Relaxed crystal structures

Hf2ON2 (P1), relaxed in r2SCAN:
{"group": "P1", "cell": {"a": 8.682, "b": 8.698, "c": 8.708, "alpha": 109.31, "beta": 109.46, "gamma": 109.4}, "sites": [["Hf", "1a", 0, 0, 0], ["Hf", "1a", 0.0009, 0.4946, 0.5058], ["Hf", "1a", 0.0414, 0.2893, 0.8243], ["Hf", "1a", 0.2153, 0.2554, 0.547], ["Hf", "1a", 0.2511, 0.046, 0.7928], ["Hf", "1a", 0.2645, 0.5433, 0.2958], ["Hf", "1a", 0.2831, 0.8254, 0.0491], ["Hf", "1a", 0.4671, 0.7844, 0.7496], ["Hf", "1a", 0.4935, 0.0641, 0.5754], ["Hf", "1a", 0.5007, 0.5711, 0.0822], ["Hf", "1a", 0.5311, 0.2798, 0.3179], ["Hf", "1a", 0.7155, 0.7561, 0.5416], ["Hf", "1a", 0.7454, 0.0401, 0.3], ["Hf", "1a", 0.7558, 0.5509, 0.809], ["Hf", "1a", 0.7722, 0.3156, 0.0387], ["Hf", "1a", 0.9647, 0.7889, 0.2588], ["O", "1a", 0.0047, 0.2644, 0.066], ["O", "1a", 0.0236, 0.5842, 0.3046], ["O", "1a", 0.1999, 0.7597, 0.7573], ["O", "1a", 0.4829, 0.3134, 0.5556], ["O", "1a", 0.5203, 0.8018, 0.0179], ["O", "1a", 0.7843, 0.2989, 0.779], ["O", "1a", 0.8018, 0.5505, 0.5723], ["O", "1a", 0.987, 0.0521, 0.2545], ["N", "1a", 0.0209, 0.7668, 0.0309], ["N", "1a", 0.2155, 0.9907, 0.5145], ["N", "1a", 0.2372, 0.5702, 0.0535], ["N", "1a", 0.2582, 0.5014, 0.5278], ["N", "1a", 0.2843, 0.0831, 0.0632], ["N", "1a", 0.2979, 0.3109, 0.8235], ["N", "1a", 0.4799, 0.4922, 0.2841], ["N", "1a", 0.4878, 0.8088, 0.5165], ["N", "1a", 0.5107, 0.0244, 0.3263], ["N", "1a", 0.5233, 0.0683, 0.8374], ["N", "1a", 0.7037, 0.5202, 0.0173], ["N", "1a", 0.7121, 0.7712, 0.8035], ["N", "1a", 0.7422, 0.271, 0.2511], ["N", "1a", 0.7628, 0.8131, 0.3352], ["N", "1a", 0.9743, 0.2731, 0.5635], ["N", "1a", 0.9774, 0.0066, 0.7496]]}

LaHfO2N (Pnma), relaxed in r2SCAN:
{"group": "Pnma", "cell": {"a": 5.726, "b": 8.473, "c": 5.701}, "sites": [["La", "4c", 0.0287, 0.25, 1.0109], ["Hf", "4b", 0, 0, 0.5], ["N", "4c", 0.4783, 0.25, 0.0671], ["O", "8d", 0.3153, 0.0296, 0.6845]]}

Ba8Hf7TiO24 (Pm-3m), relaxed in r2SCAN:
{"group": "Pm-3m", "cell": {"a": 8.31}, "sites": [["Ti", "1a", 0, 0, 0], ["Hf", "3d", 0.5, 0, 0], ["Hf", "3c", 0, 0.5, 0.5], ["Hf", "1b", 0.5, 0.5, 0.5], ["Ba", "8g", 0.2477, 0.2477, 0.2477], ["O", "6e", 0.2427, 0, 0], ["O", "12h", 0.2492, 0.5, 0], ["O", "6f", 0.2495, 0.5, 0.5]]}

Ba6Hf5TiO18 (Cmmm), relaxed in r2SCAN:
{"group": "Cmmm", "cell": {"a": 5.864, "b": 17.594, "c": 8.296}, "sites": [["Ti", "2a", 0, 0, 0], ["Hf", "2d", 0, 0, 0.5], ["Hf", "4i", 0, 0.3346, 0], ["Hf", "4j", 0, 0.3331, 0.5], ["Ba", "4l", 0, 0.5, 0.246], ["Ba", "8n", 0, 0.1643, 0.2474], ["O", "4k", 0, 0, 0.2424], ["O", "8n", 0, 0.335, 0.249], ["O", "8p", 0.2424, 0.0805, 0], ["O", "4e", 0.25, 0.25, 0], ["O", "8q", 0.2489, 0.0833, 0.5], ["O", "4f", 0.25, 0.25, 0.5]]}

Ba6Hf5TaO17N (Pmmm), relaxed in r2SCAN:
{"group": "Pmmm", "cell": {"a": 8.326, "b": 12.489, "c": 4.166}, "sites": [["Ta", "1a", 0, 0, 0], ["Hf", "1b", 0.5, 0, 0], ["Hf", "2m", 0, 0.3332, 0], ["Hf", "2o", 0.5, 0.3326, 0], ["Ba", "4z", 0.2467, 0.1645, 0.5], ["Ba", "2l", 0.2519, 0.5, 0.5], ["N", "1c", 0, 0, 0.5], ["O", "1d", 0.5, 0, 0.5], ["O", "2n", 0, 0.3322, 0.5], ["O", "2p", 0.5, 0.3349, 0.5], ["O", "2i", 0.246, 0, 0], ["O", "4y", 0.2494, 0.3322, 0], ["O", "2m", 0, 0.1632, 0], ["O", "2o", 0.5, 0.1658, 0], ["O", "1e", 0, 0.5, 0], ["O", "1f", 0.5, 0.5, 0]]}

KBa5Hf5NbO18 (Pmmm), relaxed in r2SCAN:
{"group": "Pmmm", "cell": {"a": 5.867, "b": 5.866, "c": 12.495}, "sites": [["Nb", "1a", 0, 0, 0], ["Hf", "1f", 0.5, 0.5, 0], ["Hf", "2q", 0, 0, 0.3371], ["Hf", "2t", 0.5, 0.5, 0.3358], ["Ba", "2r", 0, 0.5, 0.1727], ["Ba", "2s", 0.5, 0, 0.1707], ["K", "1g", 0, 0.5, 0.5], ["Ba", "1d", 0.5, 0, 0.5], ["O", "4y", 0.2436, 0.244, 0], ["O", "8A", 0.2525, 0.2462, 0.327], ["O", "2q", 0, 0, 0.1587], ["O", "2t", 0.5, 0.5, 0.1638], ["O", "1c", 0, 0, 0.5], ["O", "1h", 0.5, 0.5, 0.5]]}

Ba6Hf5TiO18 (C2/m), relaxed in r2SCAN:
{"group": "C2/m", "cell": {"a": 17.588, "b": 5.864, "c": 10.156, "beta": 125.24}, "sites": [["Ti", "2a", 0, 0, 0], ["Hf", "4i", 0.1656, 0, 0.8341], ["Hf", "4i", 0.3344, 0, 0.6695], ["Hf", "2d", 0, 0.5, 0.5], ["Ba", "4i", 0.0819, 0.5, 0.9184], ["Ba", "4i", 0.2525, 0.5, 0.7529], ["Ba", "4i", 0.4174, 0.5, 0.5877], ["O", "4i", 0.0804, 0, 0.9202], ["O", "4i", 0.2507, 0, 0.7522], ["O", "4i", 0.417, 0, 0.5853], ["O", "8j", 0.9193, 0.2428, 0.8388], ["O", "8j", 0.0829, 0.2495, 0.6672], ["O", "4f", 0.25, 0.25, 0.5], ["O", "4e", 0.25, 0.25, 0]]}

Ra6Hf5TiO18 (C2/m), relaxed in r2SCAN:
{"group": "C2/m", "cell": {"a": 17.771, "b": 5.926, "c": 10.262, "beta": 125.24}, "sites": [["Ti", "2a", 0, 0, 0], ["Hf", "4i", 0.1658, 0, 0.8339], ["Hf", "4i", 0.3342, 0, 0.669], ["Hf", "2d", 0, 0.5, 0.5], ["Ra", "4i", 0.082, 0.5, 0.9182], ["Ra", "4i", 0.2522, 0.5, 0.7526], ["Ra", "4i", 0.4173, 0.5, 0.5872], ["O", "4i", 0.0803, 0, 0.92], ["O", "4i", 0.2504, 0, 0.7515], ["O", "4i", 0.4168, 0, 0.5848], ["O", "8j", 0.9192, 0.243, 0.8386], ["O", "8j", 0.083, 0.2496, 0.6671], ["O", "4f", 0.25, 0.25, 0.5], ["O", "4e", 0.25, 0.25, 0]]}

Ra4Ba2Hf5TiO18 (C2/m), relaxed in r2SCAN:
{"group": "C2/m", "cell": {"a": 17.71, "b": 5.905, "c": 10.226, "beta": 125.24}, "sites": [["Ti", "2a", 0, 0, 0], ["Hf", "4i", 0.1659, 0, 0.835], ["Hf", "4i", 0.3349, 0, 0.6706], ["Hf", "2d", 0, 0.5, 0.5], ["Ba", "4i", 0.0815, 0.5, 0.9184], ["Ra", "4i", 0.252, 0.5, 0.7527], ["Ra", "4i", 0.4174, 0.5, 0.5874], ["O", "4i", 0.0805, 0, 0.9204], ["O", "4i", 0.252, 0, 0.7548], ["O", "4i", 0.4181, 0, 0.5875], ["O", "8j", 0.9203, 0.245, 0.8404], ["O", "8j", 0.0832, 0.2505, 0.6682], ["O", "4f", 0.25, 0.25, 0.5], ["O", "4e", 0.25, 0.25, 0]]}

Ra4Ba2Hf5TiO18 (C2/m), relaxed in r2SCANh:
{"group": "C2/m", "cell": {"a": 17.676, "b": 5.894, "c": 10.207, "beta": 125.23}, "sites": [["Ti", "2a", 0, 0, 0], ["Hf", "4i", 0.1659, 0, 0.835], ["Hf", "4i", 0.3349, 0, 0.6707], ["Hf", "2d", 0, 0.5, 0.5], ["Ba", "4i", 0.0816, 0.5, 0.9184], ["Ra", "4i", 0.252, 0.5, 0.7526], ["Ra", "4i", 0.4174, 0.5, 0.5874], ["O", "4i", 0.0804, 0, 0.9206], ["O", "4i", 0.252, 0, 0.7549], ["O", "4i", 0.4181, 0, 0.5876], ["O", "8j", 0.9204, 0.2447, 0.8406], ["O", "8j", 0.0832, 0.2505, 0.6683], ["O", "4f", 0.25, 0.25, 0.5], ["O", "4e", 0.25, 0.25, 0]]}

Ra4Ba2Hf5TiO18 (P-3m1), relaxed in r2SCAN:
{"group": "P-3m1", "cell": {"a": 5.903, "c": 14.464}, "sites": [["Ti", "1a", 0, 0, 0], ["Hf", "2d", "1/3", "2/3", 0.1615], ["Hf", "2d", "1/3", "2/3", 0.6693], ["Hf", "1b", 0, 0, 0.5], ["Ba", "2d", "1/3", "2/3", 0.9197], ["Ra", "2c", 0, 0, 0.2451], ["Ra", "2d", "1/3", "2/3", 0.4153], ["O", "6i", 0.1626, 0.8374, 0.0784], ["O", "6i", 0.5001, 0.4999, 0.2455], ["O", "6i", 0.8331, 0.1669, 0.4154]]}

Ra4Ba2Hf5TiO18 (Amm2), relaxed in r2SCAN:
{"group": "Amm2", "cell": {"a": 24.945, "b": 5.934, "c": 5.947}, "sites": [["Ti", "2a", 0, 0, 0.0386], ["Hf", "4c", 0.161, 0, 0.0018], ["Hf", "4c", 0.3305, 0, 0], ["Hf", "2b", 0.5, 0, -0.0001], ["Ba", "4c", 0.0782, 0, 0.5123], ["Ra", "4c", 0.2457, 0, 0.5004], ["Ra", "4c", 0.4152, 0, 0.4999], ["O", "4c", 0.0773, 0, 0.9897], ["O", "4c", 0.2458, 0, -0.0005], ["O", "4c", 0.4153, 0, 0], ["O", "4d", 0, 0.2361, 0.2373], ["O", "8f", 0.1606, 0.2495, 0.2502], ["O", "8f", 0.3305, 0.2499, 0.25], ["O", "4e", 0.5, 0.25, 0.25]]}
